Relaxed structures from a DFT study of these cases:
- an O vacancy with added N near the interface of amorphous HfO2 on amorphous In3GaZn2O8
- an O vacancy near the interface of amorphous HfO2 on amorphous In3GaZn2O8

They can include metastable forms and reference structures, such as a clean host or a free molecule. Learned potentials proposed many of the starting structures, and made any amorphous part.

A periodic cell (Ga10Hf40In30NO159Zn20, charge -1), relaxed in r2SCAN:
260
Lattice="11 0 0 0 11 0 0 0 26.6804" pbc="T T T"
N 7.819 0.991 0.072
O 4.324 5.742 0.339
In 1.72 9.252 0.261
O 5.017 0.01 0.515
Ga 0.82 4.065 0.74
O 3.468 8.266 0.74
In 9.588 1.813 0.934
O 10.487 5.37 0.908
Zn 5.093 1.889 1.064
O 0.427 7.761 1.12
O 6.986 5.326 1.435
Zn 6.92 7.433 1.44
O 7.405 9.56 1.509
O 8.88 7.322 1.606
In 9.601 9.386 1.818
O 0.535 2.595 1.9
O 0.705 10.197 1.909
Zn 7.226 0.486 2.019
In 1.865 0.95 1.992
O 1.922 5.038 1.984
In 4.87 9.518 1.974
In 3.645 6.516 2.121
In 8.867 5.244 2.345
O 3.53 2.18 2.374
Ga 0.721 6.443 2.411
O 9.236 0.374 2.527
Zn 5.901 4.168 2.48
O 6.283 2.321 2.627
O 9.106 3.19 2.803
O 5.372 7.615 2.78
O 3.139 10.426 2.956
Zn 3.006 3.799 3.285
O 2.101 7.32 3.319
O 4.558 5.046 3.498
O 5.836 10.755 3.48
O 10.504 5.891 3.672
In 1.555 9.245 3.706
Zn 4.313 0.933 3.77
O 10.287 9.065 3.908
Zn 7.699 2.372 3.964
In 10.966 3.385 3.977
O 7.884 5.628 4.25
O 0.688 1.286 4.256
In 9.949 0.116 4.518
In 5.767 6.596 4.673
In 9.24 7.367 4.67
O 1.843 3.916 4.802
O 7.288 8.104 4.891
O 8.022 0.697 4.994
In 6.65 9.974 5.268
O 3.517 1.361 5.44
O 7.052 3.093 5.7
O 9.801 3.675 5.663
O 3.84 6.912 5.695
O 1.853 9.284 5.767
Ga 8.087 4.643 5.856
In 1.555 1.216 6.201
In 2.606 5.264 6.197
O 4.749 9.716 6.295
O 6.308 5.513 6.368
O 10.683 0.055 6.518
Ga 3.364 8.475 6.528
O 9.899 7.938 6.559
Ga 4.259 0.42 6.85
Zn 5.49 3.595 6.855
In 7.622 1.427 6.986
Zn 0.318 9.181 6.966
O 7.43 10.348 7.202
O 5.552 1.576 7.414
O 3.812 4.227 7.492
O 8.803 5.318 7.462
O 1.02 5.546 7.467
In 10.577 3.995 7.668
O 2.739 0.324 7.866
O 0.86 2.278 7.917
Ga 9.141 7.058 7.941
O 9.082 2.328 8.099
Zn 6.369 6.063 8.173
O 2.868 8.102 8.277
In 10.335 0.589 8.555
O 6.329 4.083 8.806
O 7.535 7.557 8.761
O 0.507 9.762 8.858
Zn 1.474 6.735 8.961
In 7.022 9.677 9.089
Zn 2.14 1.954 9.342
O 10.414 7.026 9.284
Zn 5.401 1.307 9.407
In 4.308 4.468 9.541
In 2.652 9.823 9.495
O 4.956 10.378 9.601
O 7.273 1.194 9.7
O 9.057 10.028 9.723
In 8.015 3.36 9.751
O 10.048 4.247 9.802
O 5.27 6.434 9.82
O 3.986 2.452 9.89
O 2.647 5.646 10.229
Ga 10.518 8.8 10.25
O 10.435 1.202 10.516
O 2.313 0.465 10.726
O 1.34 8.007 10.707
Ga 9.803 5.912 10.78
In 7.007 7.066 11.002
In 3.748 7.212 11.079
In 8.53 0.559 11.241
O 1.651 2.967 11.188
O 8.005 5.262 11.169
O 6.643 9.099 11.166
O 9.166 7.664 11.333
In 10.603 3.034 11.591
O 3.538 9.163 11.61
Ga 5.146 10.132 11.569
Zn 0.769 0.389 11.844
O 8.491 2.69 11.764
In 3.56 1.928 11.931
O 4.051 4.078 12.098
In 2.028 4.796 12.107
O 10.812 9.694 12.071
O 5.431 0.895 12.233
O 10.868 5.245 12.181
O 5.382 6.774 12.533
In 1.352 8.351 12.784
Zn 8.053 4.214 12.902
O 8.077 10.702 13.042
In 9.135 8.799 13.101
O 10.816 1.509 13.152
O 2.575 6.59 13.199
Ga 4.98 5.114 13.261
O 2.603 0.994 13.562
O 5.213 9.859 13.679
O 6.397 4.108 13.794
O 10.713 7.512 13.877
O 1.224 3.929 13.96
Zn 5.868 8.047 13.985
O 7.722 7.694 14.06
Hf 6.36 0.431 14.221
Zn 3.382 10.373 14.336
O 9.203 4.593 14.411
Hf 10.978 5.596 14.384
Zn 9.776 0.717 14.675
Hf 1.18 2.033 14.693
O 2.245 8.775 14.673
O 4.313 5.303 15
O 5.195 1.936 15.089
Hf 3.133 6.995 15.35
O 8.076 0.447 15.398
O 0.478 10.94 15.376
Zn 8.284 6.716 15.567
O 10.429 2.424 15.665
O 4.895 7.982 15.671
Hf 5.814 3.903 15.77
O 1.485 5.917 15.842
O 2.456 2.387 16.23
O 5.855 10.774 16.181
O 9.996 5.959 16.258
O 3.112 10.733 16.285
O 7.48 2.812 16.372
Hf 9.255 3.867 16.435
O 6.939 5.463 16.378
Hf 1.364 9.742 16.671
Hf 4.34 1.215 16.856
O 7.64 7.954 17.039
Hf 5.809 8.944 17.203
Hf 7.787 0.926 17.325
O 4.658 3.409 17.343
O 2.504 7.839 17.284
O 10.799 8.298 17.372
O 0.134 4.117 17.595
Hf 0.646 6.428 17.671
O 9.476 10.694 17.657
Hf 2.017 3.324 17.919
O 9.237 2.091 18.242
O 8.616 4.657 18.214
O 5.947 1.284 18.323
Hf 7.071 6.031 18.348
Hf 9.039 8.815 18.334
O 5.304 7.399 18.426
O 4.488 9.913 18.518
O 7.223 10.032 18.521
O 1.288 10.678 18.466
O 3.361 1.886 18.678
O 2.184 5.192 18.718
O 0.893 2.139 19.121
Hf 10.484 0.571 19.229
O 5.964 4.832 19.338
Hf 10.038 3.687 19.444
Hf 3.595 8.155 19.37
Hf 5.243 3.009 19.457
O 10.67 5.878 19.503
O 8.338 7.199 19.488
O 1.478 7.721 19.73
O 10.01 9.494 19.988
Hf 5.898 10.703 20.042
Hf 2.5 0.68 20.098
O 6.828 2.462 20.521
Hf 1.519 5.783 20.649
O 4.52 1.044 20.728
O 9.822 1.944 20.699
O 8.703 4.504 20.741
O 3.618 6.587 20.655
O 2.712 9.708 20.726
O 5.078 9.042 20.906
O 0.632 0.183 21.002
O 0.482 3.996 21.032
O 4.272 3.695 21.136
Hf 9.282 6.352 21.153
Hf 0.693 9.076 21.194
O 7.332 10.664 21.384
O 2.293 1.926 21.716
O 0.094 6.984 21.877
Hf 7.496 3.473 22.041
Hf 0.305 2.138 22.093
O 8.024 7.625 22.092
Hf 4.396 5.497 22.221
O 6.407 5.199 22.395
O 2.253 5.645 22.537
Hf 3.896 9.13 22.592
Hf 4.158 2.151 22.661
Hf 8.198 9.539 22.681
O 1.952 8.564 22.815
O 10.215 9.405 22.791
O 4.173 0.027 23.104
O 8.86 5.381 23.086
O 6.179 2.357 23.265
O 8.937 2.601 23.279
O 4.794 7.367 23.268
O 4.024 4.06 23.624
O 0.598 0.672 23.716
O 0.473 3.255 23.801
Hf 7.255 6.598 23.816
Hf 1.345 6.87 23.839
O 7.263 8.655 24.262
O 8.617 10.92 24.273
Hf 9.743 4.19 24.527
O 3.222 1.835 24.56
Hf 10.506 10.246 24.699
Hf 7.512 1.69 24.765
O 6.116 0.159 24.902
O 10.924 5.909 24.905
O 3.721 9.189 24.853
O 5.745 5.803 25.006
O 2.793 6.301 25.057
O 0.586 8.499 25.236
Hf 4.12 0.107 25.263
Hf 1.181 1.885 25.269
O 8.023 3.579 25.42
O 8.388 6.322 25.504
Hf 3.852 4.319 25.599
Hf 4.481 7.385 25.609
Hf 7.294 9.9 26.102
O 10.87 0.547 26.194
O 10.607 3.116 26.169
O 9.299 9.145 26.234
O 5.295 3.165 26.34
O 2.171 3.5 26.292
Zn 6.756 4.699 26.315
Hf 10.028 7.109 26.366
O 2.378 0.308 26.503
O 6.019 8.294 26.558

A periodic cell (Ga10Hf40In30NO159Zn20, charge +1), relaxed in r2SCAN:
260
Lattice="11 0 0 0 11 0 0 0 26.6804" pbc="T T T"
O 5.228 3.37 0.025
O 4.319 5.818 0.323
In 1.686 9.193 0.309
O 4.232 0.077 0.507
O 3.45 8.271 0.714
Zn 5.419 1.607 0.783
Ga 0.913 4.157 0.753
O 10.568 5.47 0.981
In 9.778 2.007 1.09
O 0.3 7.885 1.21
O 6.982 5.303 1.408
O 7.525 9.739 1.418
Zn 6.848 7.38 1.463
O 8.798 7.355 1.557
In 9.658 9.406 1.779
O 0.781 10.355 1.861
O 0.618 2.736 1.986
Zn 5.652 4.001 2.019
O 1.977 5.115 1.993
In 4.705 9.573 1.964
In 3.659 6.54 2.13
In 8.825 5.322 2.35
O 9.279 0.471 2.425
In 1.855 1.075 2.445
O 6.465 2.197 2.405
Ga 0.71 6.477 2.416
Zn 7.278 0.346 2.475
O 3.577 2.229 2.555
O 9.133 3.267 2.785
O 5.353 7.69 2.756
O 3.106 10.436 3.148
O 2.09 7.38 3.277
Zn 3.07 3.87 3.395
O 4.666 5.032 3.37
O 5.753 10.668 3.522
O 10.502 5.93 3.695
In 1.502 9.251 3.764
Zn 4.351 0.967 3.86
Zn 7.637 2.552 3.917
O 10.257 9.15 3.88
In 10.971 3.578 4.042
O 0.659 1.363 4.295
O 7.909 5.654 4.274
In 9.913 0.191 4.534
In 5.775 6.54 4.619
In 9.225 7.41 4.692
O 1.848 4.027 4.839
O 7.262 8.106 4.83
O 7.944 0.703 4.857
In 6.598 9.921 5.346
O 3.487 1.375 5.504
O 7.023 3.117 5.664
O 9.757 3.673 5.683
O 3.839 6.927 5.655
O 1.823 9.274 5.807
Ga 8.058 4.676 5.89
In 1.534 1.21 6.27
In 2.604 5.322 6.288
O 6.289 5.521 6.369
O 4.729 9.729 6.359
O 10.652 0.077 6.509
Ga 3.354 8.47 6.54
O 9.867 7.976 6.565
Ga 4.237 0.435 6.918
In 7.614 1.451 6.92
Zn 5.473 3.603 6.897
Zn 0.299 9.192 7.007
O 7.476 10.379 7.185
O 5.562 1.586 7.413
O 3.804 4.25 7.537
O 8.792 5.342 7.474
O 0.977 5.572 7.493
In 10.554 4.008 7.701
O 2.708 0.324 7.906
O 0.83 2.29 7.944
Ga 9.116 7.085 7.954
O 9.048 2.335 8.078
Zn 6.335 6.083 8.18
O 2.849 8.094 8.279
In 10.283 0.594 8.569
O 7.503 7.592 8.74
O 6.32 4.089 8.804
O 0.482 9.786 8.867
Zn 1.45 6.747 8.999
In 7.012 9.715 9.092
O 10.387 7.042 9.293
Zn 5.407 1.326 9.431
Zn 2.109 1.96 9.378
In 2.627 9.81 9.521
In 4.307 4.469 9.593
O 4.952 10.393 9.585
O 7.272 1.185 9.71
O 9.042 10.039 9.728
In 7.996 3.358 9.759
O 10.025 4.249 9.809
O 5.263 6.437 9.833
O 3.974 2.448 9.892
O 2.635 5.662 10.243
Ga 10.494 8.813 10.263
O 10.417 1.216 10.521
O 2.303 0.464 10.743
O 1.321 8.035 10.702
Ga 9.781 5.919 10.787
In 6.999 7.086 11.003
In 3.751 7.21 11.108
O 1.641 2.971 11.198
O 7.986 5.271 11.165
O 6.637 9.116 11.165
In 8.52 0.566 11.262
O 9.147 7.672 11.342
In 10.59 3.044 11.599
O 3.53 9.169 11.6
Ga 5.137 10.139 11.564
Zn 0.753 0.391 11.843
O 8.477 2.697 11.77
In 3.554 1.926 11.937
O 4.055 4.088 12.079
In 2.022 4.802 12.111
O 10.793 9.702 12.078
O 5.428 0.898 12.233
O 10.858 5.252 12.179
O 5.389 6.78 12.544
In 1.341 8.361 12.784
Zn 8.037 4.226 12.896
In 9.127 8.8 13.115
O 8.071 10.704 13.057
O 10.807 1.511 13.15
O 2.585 6.606 13.186
Ga 4.982 5.115 13.255
O 2.602 0.996 13.571
O 5.201 9.856 13.671
O 6.389 4.104 13.8
O 10.712 7.518 13.878
O 1.221 3.937 13.958
Zn 5.867 8.054 13.995
O 7.718 7.704 14.082
Hf 6.357 0.421 14.215
Zn 3.376 10.366 14.326
O 9.191 4.602 14.403
Hf 10.969 5.603 14.375
Zn 9.768 0.716 14.668
Hf 1.173 2.038 14.678
O 2.232 8.775 14.681
O 4.305 5.298 14.992
O 5.193 1.931 15.092
Hf 3.141 6.994 15.34
O 8.073 0.447 15.406
O 0.47 10.943 15.377
Zn 8.278 6.717 15.579
O 10.423 2.426 15.653
O 4.895 7.982 15.684
Hf 5.801 3.902 15.765
O 1.488 5.923 15.826
O 2.458 2.369 16.218
O 5.85 10.751 16.169
O 9.998 5.962 16.251
O 3.11 10.707 16.287
O 7.469 2.816 16.376
Hf 9.246 3.863 16.405
O 6.924 5.461 16.387
Hf 1.354 9.735 16.65
Hf 4.326 1.195 16.827
O 7.643 7.957 17.056
Hf 5.817 8.943 17.21
Hf 7.786 0.927 17.318
O 2.511 7.825 17.296
O 4.627 3.429 17.351
O 10.803 8.295 17.378
O 0.153 4.121 17.568
Hf 0.653 6.427 17.643
O 9.48 10.676 17.667
Hf 2.032 3.322 17.896
O 9.254 2.085 18.212
O 8.631 4.652 18.195
O 5.918 1.27 18.278
Hf 9.044 8.8 18.345
Hf 7.059 6.006 18.355
O 5.304 7.367 18.424
O 4.501 9.9 18.538
O 1.292 10.668 18.467
O 7.235 10.042 18.55
O 3.352 1.873 18.669
O 2.2 5.185 18.719
O 0.888 2.148 19.113
Hf 10.492 0.563 19.207
Hf 3.601 8.145 19.332
Hf 5.21 2.965 19.409
Hf 10.065 3.683 19.384
O 6.019 4.763 19.392
O 10.687 5.884 19.482
O 8.341 7.168 19.475
O 1.49 7.721 19.74
O 9.994 9.455 20.041
Hf 2.5 0.652 20.078
Hf 5.948 10.733 20.067
O 6.817 2.305 20.428
Hf 1.54 5.783 20.627
O 4.498 1.024 20.731
O 9.797 1.939 20.665
O 8.718 4.493 20.699
O 3.636 6.599 20.672
O 2.739 9.692 20.735
O 5.144 9.054 20.901
O 0.635 0.177 20.986
O 0.468 4.015 21.013
O 4.297 3.647 21.145
Hf 9.325 6.336 21.106
Hf 0.728 9.066 21.197
O 7.352 10.668 21.474
O 2.278 1.913 21.715
Hf 7.471 3.434 21.854
O 0.124 6.967 21.886
Hf 0.27 2.164 22.033
O 8.051 7.605 22.044
Hf 4.393 5.448 22.201
O 6.423 5.132 22.359
O 2.277 5.573 22.523
Hf 4.104 2.121 22.648
Hf 3.963 9.06 22.552
Hf 8.296 9.489 22.658
O 2.003 8.515 22.812
O 10.309 9.392 22.873
O 8.889 5.404 23.047
O 4.225 10.99 23.126
O 6.192 2.269 23.173
O 8.892 2.663 23.174
O 4.902 7.286 23.215
O 0.374 0.806 23.64
O 4.104 4.003 23.666
Hf 7.247 6.541 23.716
O 0.388 3.321 23.788
Hf 1.355 6.823 23.814
O 7.285 8.576 24.22
O 8.605 10.837 24.299
Hf 7.562 1.641 24.473
O 3.1 1.819 24.547
Hf 9.67 4.236 24.524
O 3.814 9.069 24.747
Hf 10.682 10.24 24.739
O 10.96 5.846 24.921
O 5.81 5.772 25.013
O 2.848 6.249 25.014
O 6.033 0.192 25.108
Hf 3.791 0.012 25.187
Hf 1.021 1.987 25.202
O 0.573 8.339 25.252
O 8.064 3.322 25.518
O 8.441 6.134 25.468
Hf 3.846 4.347 25.629
Hf 4.534 7.346 25.574
O 1.755 10.817 25.628
Hf 7.391 9.726 26.021
O 10.482 0.799 26.155
O 10.618 3.294 26.242
O 9.381 9.123 26.196
N 6.852 0.766 26.292
O 2.176 3.473 26.277
Zn 6.889 4.692 26.262
Hf 10.054 7.069 26.336
O 6.022 8.324 26.593

A periodic cell (Ga10Hf40In30NO159Zn20, charge +2, net moment 1 μB), relaxed in r2SCAN:
260
Lattice="11 0 0 0 11 0 0 0 26.6804" pbc="T T T"
N 8.029 1.085 0.026
O 4.366 5.739 0.317
In 1.718 9.242 0.274
O 5.008 0.025 0.51
Ga 0.863 4.118 0.742
O 3.476 8.256 0.7
O 10.516 5.418 0.937
Zn 5.078 1.875 1.109
In 9.73 1.911 1.107
O 0.347 7.817 1.133
O 7.499 9.852 1.336
O 7.038 5.226 1.409
Zn 6.856 7.256 1.386
O 8.791 7.371 1.563
In 9.638 9.399 1.785
O 0.637 2.641 1.933
In 4.847 9.509 1.941
O 0.715 10.234 1.902
In 1.915 0.96 1.994
O 1.954 5.08 1.979
In 3.665 6.507 2.099
Zn 7.267 0.419 2.44
O 3.598 2.165 2.44
In 8.899 5.29 2.37
Ga 0.734 6.481 2.41
O 9.277 0.401 2.546
O 6.477 2.263 2.513
Zn 5.945 4.101 2.492
O 5.406 7.614 2.727
O 9.188 3.229 2.825
O 3.138 10.413 2.94
Zn 3.046 3.811 3.301
O 2.127 7.376 3.26
O 4.62 5.034 3.459
O 5.794 10.668 3.541
O 10.515 5.954 3.68
In 1.536 9.267 3.725
Zn 4.259 0.841 3.849
O 10.275 9.086 3.89
Zn 7.785 2.478 4.015
In 0.025 3.408 4.041
O 7.886 5.624 4.247
O 0.696 1.294 4.285
In 9.957 0.12 4.559
In 5.776 6.591 4.664
In 9.248 7.39 4.698
O 1.886 3.975 4.794
O 7.997 0.695 4.949
O 7.289 8.107 4.854
In 6.644 9.939 5.357
O 3.508 1.349 5.489
O 7.054 3.111 5.704
O 9.787 3.671 5.666
O 3.843 6.927 5.661
O 1.86 9.307 5.776
Ga 8.082 4.674 5.884
In 1.551 1.164 6.244
In 2.624 5.284 6.234
O 4.753 9.716 6.347
O 6.317 5.531 6.373
O 10.676 0.034 6.539
Ga 3.367 8.472 6.536
O 9.899 7.953 6.578
Ga 4.264 0.422 6.905
Zn 5.497 3.598 6.883
In 7.632 1.436 6.98
Zn 0.338 9.165 7
O 7.485 10.359 7.221
O 5.572 1.578 7.422
O 3.827 4.243 7.513
O 8.819 5.323 7.475
O 1.015 5.538 7.471
In 10.581 3.984 7.682
O 2.743 0.31 7.907
O 0.858 2.262 7.932
Ga 9.153 7.059 7.963
O 9.087 2.327 8.101
Zn 6.364 6.076 8.182
O 2.86 8.087 8.275
In 10.322 0.579 8.57
O 6.34 4.09 8.811
O 7.543 7.561 8.771
O 0.517 9.763 8.879
Zn 1.477 6.713 8.974
In 7.042 9.674 9.106
O 10.434 7.019 9.297
Zn 5.421 1.302 9.421
Zn 2.147 1.943 9.352
In 2.659 9.803 9.518
In 4.322 4.466 9.563
O 4.988 10.364 9.609
O 7.289 1.188 9.704
O 9.071 10.024 9.739
In 8.015 3.356 9.761
O 10.048 4.243 9.81
O 5.274 6.441 9.826
O 4 2.444 9.886
O 2.651 5.632 10.25
Ga 10.527 8.79 10.253
O 10.438 1.196 10.528
O 2.335 0.455 10.743
O 1.37 8.008 10.716
Ga 9.809 5.9 10.794
In 7.008 7.061 11.009
In 3.742 7.216 11.071
In 8.525 0.548 11.249
O 1.665 2.945 11.212
O 8.009 5.255 11.198
O 6.697 9.111 11.208
O 9.177 7.65 11.326
In 10.611 3.034 11.58
O 3.566 9.162 11.628
Ga 5.174 10.122 11.574
Zn 0.762 0.364 11.802
O 8.501 2.674 11.771
In 3.591 1.916 11.918
O 4.068 4.064 12.111
In 2.044 4.775 12.127
O 10.816 9.679 12.088
O 5.469 0.893 12.24
O 10.877 5.222 12.198
O 5.37 6.776 12.533
In 1.325 8.313 12.794
Zn 8.055 4.185 12.911
O 10.828 1.502 13.149
In 9.127 8.763 13.087
O 8.17 10.727 13.101
O 2.552 6.571 13.239
Ga 4.997 5.116 13.26
O 2.664 0.969 13.569
O 5.241 9.861 13.685
O 6.412 4.121 13.825
O 10.69 7.464 13.884
O 1.233 3.877 13.98
Zn 5.854 8.037 13.987
O 7.706 7.678 14.053
Hf 6.35 0.456 14.228
Zn 3.414 10.307 14.331
O 9.264 4.428 14.425
Hf 10.985 5.545 14.395
Zn 9.711 0.626 14.526
Hf 1.248 1.945 14.63
O 2.193 8.784 14.685
O 4.325 5.322 15.006
O 5.178 1.957 15.097
Hf 3.113 6.99 15.342
O 0.437 0.024 15.407
O 8.055 0.503 15.414
O 10.324 2.45 15.575
Zn 8.295 6.794 15.589
O 4.863 8 15.67
Hf 5.78 3.917 15.779
O 1.479 5.897 15.854
O 2.417 2.354 16.221
O 9.96 5.97 16.241
O 5.832 10.782 16.176
O 3.092 10.717 16.272
O 7.41 2.823 16.439
O 7.027 5.42 16.381
Hf 9.14 3.934 16.504
Hf 1.343 9.743 16.665
Hf 4.306 1.21 16.841
O 7.605 7.972 17.052
Hf 5.776 8.965 17.201
Hf 7.758 0.941 17.327
O 4.573 3.45 17.341
O 2.462 7.854 17.28
O 10.77 8.315 17.367
O 0.12 4.112 17.543
Hf 0.638 6.452 17.657
O 9.448 10.708 17.674
Hf 2.025 3.346 17.886
O 9.289 2.136 18.136
O 5.893 1.286 18.297
O 8.616 4.7 18.273
Hf 9.015 8.832 18.346
Hf 7.039 6.062 18.351
O 5.281 7.399 18.422
O 4.464 9.922 18.528
O 7.198 10.049 18.534
O 1.28 10.681 18.462
O 3.337 1.888 18.664
O 2.166 5.207 18.711
O 0.888 2.165 19.102
Hf 10.486 0.583 19.204
O 5.977 4.816 19.34
Hf 5.197 3.008 19.418
Hf 10.088 3.697 19.418
Hf 3.581 8.168 19.373
O 10.682 5.878 19.492
O 8.33 7.201 19.486
O 1.471 7.734 19.736
O 9.992 9.492 20.004
Hf 5.887 10.729 20.046
Hf 2.482 0.685 20.083
O 6.817 2.408 20.429
O 9.8 1.954 20.649
Hf 1.526 5.79 20.64
O 4.487 1.057 20.723
O 8.742 4.499 20.73
O 3.609 6.592 20.654
O 2.701 9.722 20.736
O 5.073 9.059 20.912
O 0.611 0.199 20.993
O 0.48 3.996 21.038
O 4.262 3.698 21.121
Hf 9.302 6.349 21.127
Hf 0.693 9.084 21.192
O 7.313 10.676 21.415
O 2.258 1.936 21.712
Hf 7.472 3.48 21.896
O 0.099 6.986 21.878
Hf 0.268 2.144 22.073
O 8.014 7.591 22.07
Hf 4.384 5.497 22.207
O 6.407 5.189 22.356
O 2.253 5.634 22.538
Hf 4.09 2.157 22.635
Hf 3.897 9.142 22.594
Hf 8.203 9.493 22.635
O 1.955 8.567 22.822
O 10.212 9.399 22.797
O 4.177 0.047 23.116
O 8.872 5.366 23.075
O 6.166 2.342 23.164
O 8.883 2.599 23.183
O 4.778 7.356 23.27
O 4.039 4.051 23.618
O 0.569 0.682 23.725
O 0.396 3.251 23.811
Hf 7.263 6.533 23.781
Hf 1.345 6.866 23.826
O 7.248 8.592 24.233
O 8.578 10.883 24.255
Hf 7.492 1.678 24.497
O 3.175 1.847 24.548
Hf 9.71 4.199 24.543
Hf 10.505 10.234 24.693
O 6.123 0.194 24.932
O 10.922 5.904 24.905
O 3.77 9.205 24.853
O 5.763 5.769 24.986
O 2.799 6.302 25.058
O 0.596 8.506 25.24
Hf 4.092 0.138 25.262
Hf 1.137 1.904 25.277
O 8.016 3.393 25.447
O 8.402 6.163 25.498
Hf 3.868 4.301 25.594
Hf 4.48 7.365 25.566
Hf 7.249 9.808 25.979
O 10.77 0.583 26.202
O 10.605 3.167 26.221
O 9.267 9.107 26.151
O 5.289 3.12 26.347
O 2.174 3.508 26.28
Zn 6.768 4.623 26.282
Hf 10.008 7.098 26.349
O 2.335 0.313 26.484
O 6.052 8.268 26.578
